Relaxed structures from a DFT study of Al substituting for Si at the (103)[010] symmetric tilt grain boundary in C11b WSi2

They can include metastable forms and reference structures, such as a clean host or a free molecule. Learned potentials proposed many of the starting structures, and made any amorphous part.

A slab (AlSi139W70), relaxed in r2SCAN with the first 15 atoms held:
210
Lattice="8.029 -6.1993 0 8.029 6.1993 0 0 0 39.41" pbc="T T F"
Si 8.028 -5.709 20.717
W 6.422 -3.69 20.716
W 9.634 -3.69 20.716
Si 4.816 -1.646 20.717
Si 8.028 -1.646 20.717
Si 11.24 -1.646 20.717
Si 3.211 0.49 20.717
Si 6.422 0.49 20.717
Si 9.634 0.49 20.717
Si 12.845 0.49 20.717
W 4.816 2.509 20.716
W 8.028 2.509 20.716
W 11.24 2.509 20.716
Si 6.422 4.553 20.717
Si 9.634 4.553 20.717
Al 9.638 -0.426 6.371
Si 3.22 -0.496 6.513
Si 6.465 -0.526 6.483
Si 12.811 -0.524 6.483
Si 8.029 5.698 6.513
Si 6.406 -4.503 6.583
Si 9.634 -4.507 6.583
W 8.011 -2.558 6.642
W 11.268 -2.558 6.641
Si 4.834 1.694 6.581
Si 7.997 1.727 6.603
Si 11.277 1.726 6.6
W 4.826 -2.529 6.67
W 6.423 3.67 6.67
W 9.643 3.661 6.658
Si 9.637 -2.07 8.513
W 4.817 -0.012 8.545
W 14.455 -0.012 8.542
Si 8.034 -4.146 8.561
Si 3.209 -2.097 8.562
Si 6.431 -2.092 8.564
Si 12.843 -2.093 8.563
W 1.607 -0.011 8.55
W 8.013 -0.001 8.576
W 11.259 -0.001 8.576
Si 9.638 2.029 8.555
Si 3.211 2.053 8.561
Si 6.418 2.052 8.572
Si 12.856 2.053 8.573
Si 8.037 4.101 8.56
Si 8.027 -5.787 10.568
W 6.425 -3.73 10.618
W 9.636 -3.727 10.609
Si 4.821 -1.664 10.596
Si 8.036 -1.665 10.589
Si 11.236 -1.665 10.589
Si 3.216 0.412 10.569
Si 6.431 0.411 10.569
Si 9.636 0.411 10.572
Si 12.842 0.41 10.568
W 4.818 2.469 10.617
W 8.032 2.476 10.62
W 11.24 2.476 10.62
Si 6.423 4.536 10.596
Si 9.636 4.535 10.596
Si 4.819 -3.305 12.606
Si 8.032 -3.303 12.604
Si 11.241 -3.304 12.604
W 3.212 -1.241 12.62
W 6.424 -1.243 12.62
W 9.636 -1.243 12.622
W 12.848 -1.243 12.62
Si 1.607 0.818 12.615
Si 4.819 0.817 12.619
Si 8.03 0.817 12.619
Si 11.242 0.817 12.619
Si 14.453 0.817 12.619
Si 6.425 2.894 12.606
Si 9.636 2.895 12.607
W 8.031 4.958 12.619
W 8.03 -4.951 14.644
Si 6.424 -2.891 14.648
Si 9.636 -2.891 14.649
Si 1.607 -0.81 14.627
Si 4.82 -0.811 14.626
Si 8.031 -0.811 14.627
Si 11.241 -0.811 14.627
Si 14.453 -0.811 14.626
W 3.212 1.248 14.644
W 6.424 1.248 14.645
W 9.636 1.248 14.645
W 12.847 1.248 14.645
Si 4.818 3.308 14.648
Si 8.03 3.309 14.649
Si 11.242 3.309 14.649
Si 6.425 -4.521 16.651
Si 9.636 -4.52 16.651
W 4.819 -2.459 16.666
W 8.03 -2.459 16.666
W 11.242 -2.459 16.666
Si 3.213 -0.405 16.666
Si 6.424 -0.405 16.667
Si 9.636 -0.405 16.667
Si 12.847 -0.405 16.667
Si 4.818 1.679 16.651
Si 8.03 1.679 16.651
Si 11.242 1.679 16.651
W 6.424 3.74 16.666
W 9.636 3.74 16.666
Si 8.03 5.795 16.666
Si 8.03 -4.114 18.688
Si 3.213 -2.033 18.689
Si 6.424 -2.033 18.689
Si 9.636 -2.033 18.689
Si 12.847 -2.033 18.689
W 1.607 0.024 18.678
W 4.819 0.024 18.678
W 8.03 0.024 18.678
W 11.242 0.024 18.678
W 14.454 0.024 18.678
Si 3.212 2.085 18.688
Si 6.424 2.085 18.688
Si 9.635 2.085 18.688
Si 12.847 2.085 18.688
Si 8.03 4.166 18.69
Si 8.027 -4.116 22.747
Si 3.209 -2.036 22.746
Si 6.421 -2.035 22.746
Si 9.632 -2.035 22.746
Si 12.844 -2.036 22.746
Si 3.209 2.084 22.747
Si 6.421 2.084 22.747
Si 9.633 2.083 22.747
Si 12.844 2.084 22.747
Si 8.027 4.164 22.746
W 1.602 0.022 22.754
W 4.813 0.022 22.754
W 8.025 0.022 22.754
W 11.237 0.023 22.754
W 14.448 0.022 22.754
Si 6.421 -4.52 24.784
Si 9.632 -4.52 24.784
W 4.815 -2.461 24.765
W 8.027 -2.461 24.765
W 11.238 -2.461 24.765
Si 3.209 -0.405 24.767
Si 6.421 -0.405 24.767
Si 9.632 -0.405 24.767
Si 12.844 -0.405 24.767
Si 4.815 1.679 24.784
Si 8.027 1.679 24.784
Si 11.238 1.679 24.784
W 6.421 3.739 24.765
W 9.633 3.739 24.765
Si 8.027 5.794 24.767
W 8.027 -4.952 26.792
Si 6.421 -2.892 26.789
Si 9.632 -2.892 26.789
Si 1.604 -0.814 26.805
Si 4.815 -0.814 26.805
Si 8.027 -0.814 26.805
Si 11.238 -0.814 26.805
Si 14.45 -0.814 26.805
W 3.209 1.248 26.792
W 6.421 1.248 26.792
W 9.632 1.248 26.792
W 12.844 1.248 26.792
Si 4.815 3.308 26.789
Si 8.027 3.308 26.789
Si 11.238 3.308 26.789
Si 4.816 -3.297 28.841
Si 8.027 -3.297 28.841
Si 11.239 -3.297 28.841
W 3.209 -1.237 28.793
W 6.421 -1.237 28.793
W 9.632 -1.237 28.793
W 12.844 -1.237 28.793
Si 1.604 0.827 28.817
Si 4.816 0.827 28.817
Si 8.027 0.827 28.817
Si 11.239 0.827 28.817
Si 14.45 0.827 28.817
Si 6.421 2.903 28.841
Si 9.633 2.903 28.841
W 8.027 4.962 28.793
Si 4.816 -1.659 30.848
Si 8.027 -1.659 30.848
Si 11.239 -1.659 30.848
Si 6.421 4.54 30.848
Si 9.633 4.54 30.848
Si 8.027 -5.804 30.851
W 6.421 -3.717 30.862
W 9.632 -3.717 30.863
Si 3.21 0.395 30.851
Si 6.422 0.396 30.851
Si 9.633 0.396 30.851
Si 12.845 0.395 30.851
W 4.815 2.483 30.862
W 8.027 2.483 30.862
W 11.238 2.483 30.862
W 1.606 -0.039 32.744
W 4.818 -0.04 32.744
W 8.029 -0.039 32.744
W 11.241 -0.039 32.744
W 14.452 -0.04 32.744
Si 3.205 -2.001 32.826
Si 6.417 -2.002 32.827
Si 9.629 -2.001 32.825
Si 12.84 -2.002 32.827
Si 8.023 4.198 32.826
Si 8.029 -4.215 32.917
Si 3.214 1.984 32.917
Si 6.424 1.984 32.917
Si 9.636 1.984 32.917
Si 12.848 1.984 32.917

A slab (AlSi139W70), relaxed in r2SCAN with the first 15 atoms held:
210
Lattice="8.029 -6.1993 0 8.029 6.1993 0 0 0 39.41" pbc="T T F"
Si 8.028 -5.709 20.717
W 6.422 -3.69 20.716
W 9.634 -3.69 20.716
Si 4.816 -1.646 20.717
Si 8.028 -1.646 20.717
Si 11.24 -1.646 20.717
Si 3.211 0.49 20.717
Si 6.422 0.49 20.717
Si 9.634 0.49 20.717
Si 12.845 0.49 20.717
W 4.816 2.509 20.716
W 8.028 2.509 20.716
W 11.24 2.509 20.716
Si 6.422 4.553 20.717
Si 9.634 4.553 20.717
Si 3.217 -0.508 6.494
Si 6.428 -0.508 6.494
Si 9.64 -0.508 6.494
Si 12.851 -0.508 6.494
Si 8.034 5.691 6.494
Si 6.42 -4.494 6.585
Si 9.632 -4.494 6.586
Si 4.814 1.705 6.585
Si 8.026 1.706 6.586
Si 11.237 1.705 6.585
W 4.821 -2.532 6.668
W 8.033 -2.532 6.668
W 11.244 -2.532 6.668
W 6.427 3.667 6.668
W 9.639 3.667 6.668
W 1.607 -0.01 8.549
W 4.818 -0.01 8.549
W 8.03 -0.01 8.549
W 11.242 -0.01 8.549
W 14.453 -0.01 8.549
Si 8.031 -4.152 8.563
Si 3.214 -2.097 8.56
Si 6.425 -2.097 8.56
Si 9.637 -2.097 8.56
Si 12.848 -2.097 8.56
Si 3.213 2.047 8.563
Si 6.425 2.048 8.563
Si 9.637 2.048 8.563
Si 12.848 2.047 8.563
Si 8.031 4.102 8.56
Si 8.03 -5.789 10.571
W 6.424 -3.73 10.618
W 9.636 -3.73 10.618
Si 4.819 -1.666 10.595
Si 8.03 -1.666 10.595
Si 11.242 -1.666 10.595
Si 3.213 0.41 10.571
Si 6.425 0.411 10.571
Si 9.636 0.411 10.571
Si 12.848 0.411 10.571
W 4.819 2.47 10.618
W 8.03 2.47 10.618
W 11.242 2.47 10.618
Si 6.425 4.533 10.595
Si 9.636 4.533 10.595
Si 4.819 -3.307 12.607
Si 8.03 -3.307 12.607
Si 11.242 -3.307 12.607
W 3.213 -1.244 12.619
W 6.424 -1.244 12.619
W 9.636 -1.244 12.619
W 12.848 -1.244 12.619
Si 1.607 0.815 12.62
Si 4.818 0.815 12.62
Si 8.03 0.815 12.62
Si 11.242 0.815 12.62
Si 14.453 0.815 12.62
Si 6.424 2.893 12.607
Si 9.636 2.893 12.607
W 8.03 4.955 12.619
W 8.03 -4.953 14.645
Si 6.424 -2.892 14.65
Si 9.636 -2.892 14.65
Si 1.607 -0.812 14.628
Si 4.819 -0.812 14.628
Si 8.03 -0.812 14.628
Si 11.242 -0.812 14.628
Si 14.453 -0.812 14.628
W 3.213 1.247 14.645
W 6.424 1.247 14.645
W 9.636 1.247 14.645
W 12.847 1.247 14.645
Si 4.818 3.307 14.65
Si 8.03 3.307 14.65
Si 11.242 3.307 14.65
Si 6.424 -4.521 16.652
Si 9.636 -4.522 16.652
W 4.818 -2.46 16.666
W 8.03 -2.46 16.666
W 11.241 -2.46 16.666
Si 3.212 -0.406 16.667
Si 6.424 -0.406 16.667
Si 9.636 -0.406 16.667
Si 12.847 -0.406 16.667
Si 4.818 1.678 16.652
Si 8.03 1.678 16.652
Si 11.242 1.678 16.652
W 6.424 3.739 16.666
W 9.636 3.739 16.666
Si 8.03 5.794 16.667
Si 8.03 -4.114 18.688
Si 3.212 -2.034 18.69
Si 6.424 -2.034 18.69
Si 9.635 -2.034 18.69
Si 12.847 -2.034 18.69
W 1.607 0.023 18.678
W 4.819 0.023 18.678
W 8.03 0.023 18.678
W 11.242 0.023 18.678
W 14.453 0.023 18.678
Si 3.212 2.085 18.688
Si 6.424 2.085 18.688
Si 9.635 2.085 18.688
Si 12.847 2.085 18.688
Si 8.03 4.166 18.69
Si 8.027 -4.115 22.748
Si 3.21 -2.035 22.746
Si 6.421 -2.035 22.746
Si 9.632 -2.035 22.746
Si 12.844 -2.035 22.746
Si 3.209 2.084 22.748
Si 6.421 2.084 22.747
Si 9.633 2.084 22.747
Si 12.844 2.084 22.748
Si 8.027 4.164 22.746
W 1.602 0.023 22.753
W 4.814 0.023 22.753
W 8.025 0.023 22.753
W 11.237 0.023 22.753
W 14.448 0.023 22.753
Si 6.421 -4.519 24.784
Si 9.633 -4.519 24.784
W 4.816 -2.46 24.764
W 8.027 -2.459 24.765
W 11.238 -2.459 24.765
Si 3.21 -0.404 24.767
Si 6.422 -0.404 24.767
Si 9.633 -0.404 24.768
Si 12.844 -0.404 24.767
Si 4.816 1.68 24.784
Si 8.027 1.68 24.784
Si 11.238 1.68 24.784
W 6.421 3.74 24.764
W 9.633 3.74 24.763
Si 8.027 5.795 24.767
W 8.026 -4.95 26.79
Si 6.423 -2.89 26.79
Si 9.633 -2.89 26.792
Si 1.604 -0.813 26.805
Si 4.818 -0.814 26.806
Si 8.029 -0.813 26.808
Si 11.237 -0.812 26.808
Si 14.448 -0.814 26.806
W 3.21 1.249 26.79
W 6.421 1.249 26.791
W 9.633 1.25 26.791
W 12.844 1.249 26.791
Si 4.814 3.309 26.79
Si 8.027 3.309 26.788
Si 11.239 3.309 26.788
Si 4.816 -3.292 28.836
Si 8.029 -3.294 28.844
Si 11.237 -3.294 28.844
W 3.212 -1.237 28.791
W 6.424 -1.235 28.797
W 9.633 -1.232 28.799
W 12.842 -1.235 28.796
Si 1.604 0.83 28.815
Si 4.817 0.829 28.814
Si 8.03 0.828 28.819
Si 11.236 0.828 28.819
Si 14.45 0.829 28.814
Si 6.421 2.908 28.835
Si 9.633 2.905 28.839
W 8.025 4.962 28.791
Si 8.03 -5.805 30.845
W 9.632 -3.741 30.846
Si 3.208 0.394 30.846
Si 6.421 0.401 30.845
Si 12.847 0.401 30.844
Si 9.633 4.544 30.844
W 6.418 -3.716 30.856
Si 4.826 -1.66 30.851
Si 8.053 -1.661 30.876
Si 11.213 -1.662 30.876
Si 9.634 0.391 30.876
W 4.819 2.484 30.857
W 8.025 2.492 30.855
W 11.24 2.492 30.857
Si 6.412 4.54 30.85
W 1.605 -0.049 32.745
W 4.819 -0.037 32.743
W 14.454 -0.037 32.742
Si 3.213 -2 32.816
Si 6.474 -1.995 32.844
Si 12.789 -1.994 32.843
W 8 0.017 32.755
W 11.272 0.016 32.754
Si 8.019 4.197 32.817
Si 7.991 -4.211 32.898
Si 3.249 1.986 32.896
Si 6.413 2.001 32.919
Si 9.635 2.018 32.894
Si 12.86 1.999 32.919
Al 9.631 -2.082 33.012

A slab (AlSi139W70), relaxed in r2SCAN with the first 15 atoms held:
210
Lattice="8.029 -6.1993 0 8.029 6.1993 0 0 0 39.41" pbc="T T F"
Si 8.028 -5.709 20.717
W 6.422 -3.69 20.716
W 9.634 -3.69 20.716
Si 4.816 -1.646 20.717
Si 8.028 -1.646 20.717
Si 11.24 -1.646 20.717
Si 3.211 0.49 20.717
Si 6.422 0.49 20.717
Si 9.634 0.49 20.717
Si 12.845 0.49 20.717
W 4.816 2.509 20.716
W 8.028 2.509 20.716
W 11.24 2.509 20.716
Si 6.422 4.553 20.717
Si 9.634 4.553 20.717
Si 3.217 -0.507 6.495
Si 6.427 -0.507 6.495
Si 9.64 -0.507 6.495
Si 12.851 -0.507 6.495
Si 8.033 5.693 6.495
Si 6.421 -4.493 6.586
Si 9.631 -4.492 6.587
Si 4.814 1.706 6.585
Si 8.026 1.708 6.587
Si 11.237 1.706 6.585
W 4.821 -2.531 6.668
W 8.032 -2.53 6.669
W 11.244 -2.531 6.668
W 6.426 3.669 6.668
W 9.638 3.669 6.668
W 1.607 -0.008 8.55
W 8.03 -0.008 8.55
Si 8.03 -4.15 8.564
Si 3.214 -2.096 8.561
Si 6.425 -2.096 8.561
Si 9.637 -2.096 8.561
Si 12.848 -2.096 8.561
W 4.818 -0.008 8.55
W 11.241 -0.008 8.55
W 14.453 -0.008 8.55
Si 3.213 2.049 8.564
Si 6.424 2.049 8.564
Si 9.636 2.049 8.564
Si 12.848 2.049 8.563
Si 8.031 4.104 8.561
Si 8.03 -5.788 10.571
W 6.424 -3.728 10.618
W 9.636 -3.728 10.618
Si 4.819 -1.665 10.596
Si 8.03 -1.665 10.596
Si 11.242 -1.665 10.596
Si 3.213 0.412 10.572
Si 6.424 0.412 10.572
Si 9.636 0.412 10.571
Si 12.848 0.412 10.572
W 4.818 2.471 10.618
W 8.03 2.471 10.618
W 11.242 2.471 10.618
Si 6.424 4.535 10.596
Si 9.636 4.535 10.596
Si 4.819 -3.306 12.607
Si 8.03 -3.306 12.607
Si 11.242 -3.306 12.607
W 3.213 -1.243 12.62
W 6.424 -1.243 12.62
W 9.636 -1.243 12.62
W 12.847 -1.243 12.62
Si 1.607 0.816 12.62
Si 4.818 0.816 12.62
Si 8.03 0.816 12.62
Si 11.241 0.816 12.62
Si 14.453 0.816 12.62
Si 6.424 2.894 12.607
Si 9.636 2.894 12.607
W 8.03 4.956 12.62
W 8.03 -4.952 14.645
Si 6.424 -2.892 14.65
Si 9.635 -2.892 14.65
Si 1.607 -0.811 14.628
Si 4.818 -0.811 14.628
Si 8.03 -0.811 14.628
Si 11.241 -0.811 14.628
Si 14.453 -0.811 14.628
W 3.212 1.247 14.645
W 6.424 1.247 14.645
W 9.635 1.247 14.645
W 12.847 1.247 14.645
Si 4.818 3.308 14.65
Si 8.03 3.308 14.65
Si 11.241 3.308 14.65
Si 6.424 -4.521 16.652
Si 9.635 -4.521 16.652
W 4.818 -2.46 16.666
W 8.03 -2.46 16.666
W 11.241 -2.46 16.666
Si 3.212 -0.405 16.667
Si 6.424 -0.405 16.667
Si 9.635 -0.405 16.667
Si 12.847 -0.405 16.667
Si 4.818 1.678 16.652
Si 8.03 1.678 16.652
Si 11.241 1.678 16.652
W 6.424 3.74 16.666
W 9.635 3.74 16.666
Si 8.03 5.794 16.668
Si 8.029 -4.114 18.689
Si 3.212 -2.033 18.69
Si 6.424 -2.033 18.69
Si 9.635 -2.033 18.69
Si 12.847 -2.033 18.69
W 1.607 0.023 18.678
W 4.818 0.024 18.678
W 8.03 0.024 18.678
W 11.241 0.024 18.678
W 14.453 0.024 18.678
Si 3.212 2.085 18.688
Si 6.423 2.085 18.689
Si 9.635 2.085 18.689
Si 12.847 2.085 18.689
Si 8.029 4.166 18.691
Si 8.027 -4.116 22.748
Si 3.209 -2.036 22.746
Si 6.421 -2.036 22.746
Si 9.633 -2.036 22.746
Si 12.844 -2.036 22.746
Si 3.21 2.083 22.748
Si 6.421 2.084 22.748
Si 9.633 2.084 22.748
Si 12.844 2.083 22.748
Si 8.027 4.164 22.746
W 1.602 0.023 22.753
W 4.814 0.023 22.752
W 8.026 0.023 22.753
W 11.237 0.023 22.753
W 14.449 0.023 22.753
Si 6.421 -4.519 24.785
Si 9.633 -4.519 24.785
W 4.814 -2.46 24.762
W 8.027 -2.462 24.762
W 11.24 -2.46 24.762
Si 3.209 -0.405 24.767
Si 6.421 -0.405 24.768
Si 9.633 -0.405 24.767
Si 12.845 -0.405 24.767
Si 4.817 1.679 24.785
Si 8.027 1.68 24.785
Si 11.237 1.679 24.785
W 6.422 3.74 24.764
W 9.632 3.74 24.764
Si 8.027 5.796 24.769
W 8.027 -4.947 26.798
Si 6.423 -2.892 26.791
Si 9.632 -2.892 26.791
Si 1.605 -0.814 26.807
Si 4.816 -0.815 26.804
Si 8.027 -0.815 26.803
Si 11.239 -0.815 26.804
Si 14.45 -0.814 26.807
W 3.21 1.247 26.79
W 12.844 1.247 26.79
W 6.423 1.251 26.792
W 9.631 1.251 26.792
Si 4.817 3.308 26.79
Si 8.027 3.307 26.791
Si 11.238 3.308 26.79
Si 4.815 -3.296 28.837
Si 11.24 -3.296 28.837
W 3.209 -1.238 28.796
W 6.397 -1.23 28.769
W 9.657 -1.23 28.769
W 12.846 -1.238 28.797
Si 1.605 0.83 28.816
Si 4.816 0.83 28.818
Si 8.028 0.811 28.832
Si 11.239 0.83 28.818
Si 14.45 0.83 28.816
Si 6.425 2.903 28.842
Si 9.631 2.903 28.842
W 8.027 4.964 28.793
Si 8.028 -3.276 28.867
Si 8.028 -5.803 30.847
Si 3.212 0.399 30.847
Si 12.845 0.398 30.848
Si 6.416 4.546 30.846
Si 9.64 4.547 30.845
W 6.391 -3.747 30.868
W 9.663 -3.746 30.869
Si 4.839 -1.658 30.851
Si 11.218 -1.658 30.851
Al 8.027 -1.642 30.854
Si 6.428 0.402 30.871
Si 9.629 0.402 30.872
W 4.817 2.486 30.863
W 8.027 2.496 30.868
W 11.237 2.486 30.864
W 1.608 -0.035 32.748
W 14.454 -0.036 32.748
Si 3.201 -2.002 32.828
Si 6.424 -1.984 32.842
Si 9.624 -1.981 32.84
Si 12.846 -2.004 32.83
W 4.804 -0.037 32.757
W 8.031 0.007 32.804
W 11.257 -0.036 32.757
Si 8.025 4.212 32.815
Si 8.029 -4.193 32.892
Si 3.226 1.996 32.922
Si 6.405 2.002 32.913
Si 9.655 2.003 32.914
Si 12.838 1.994 32.923
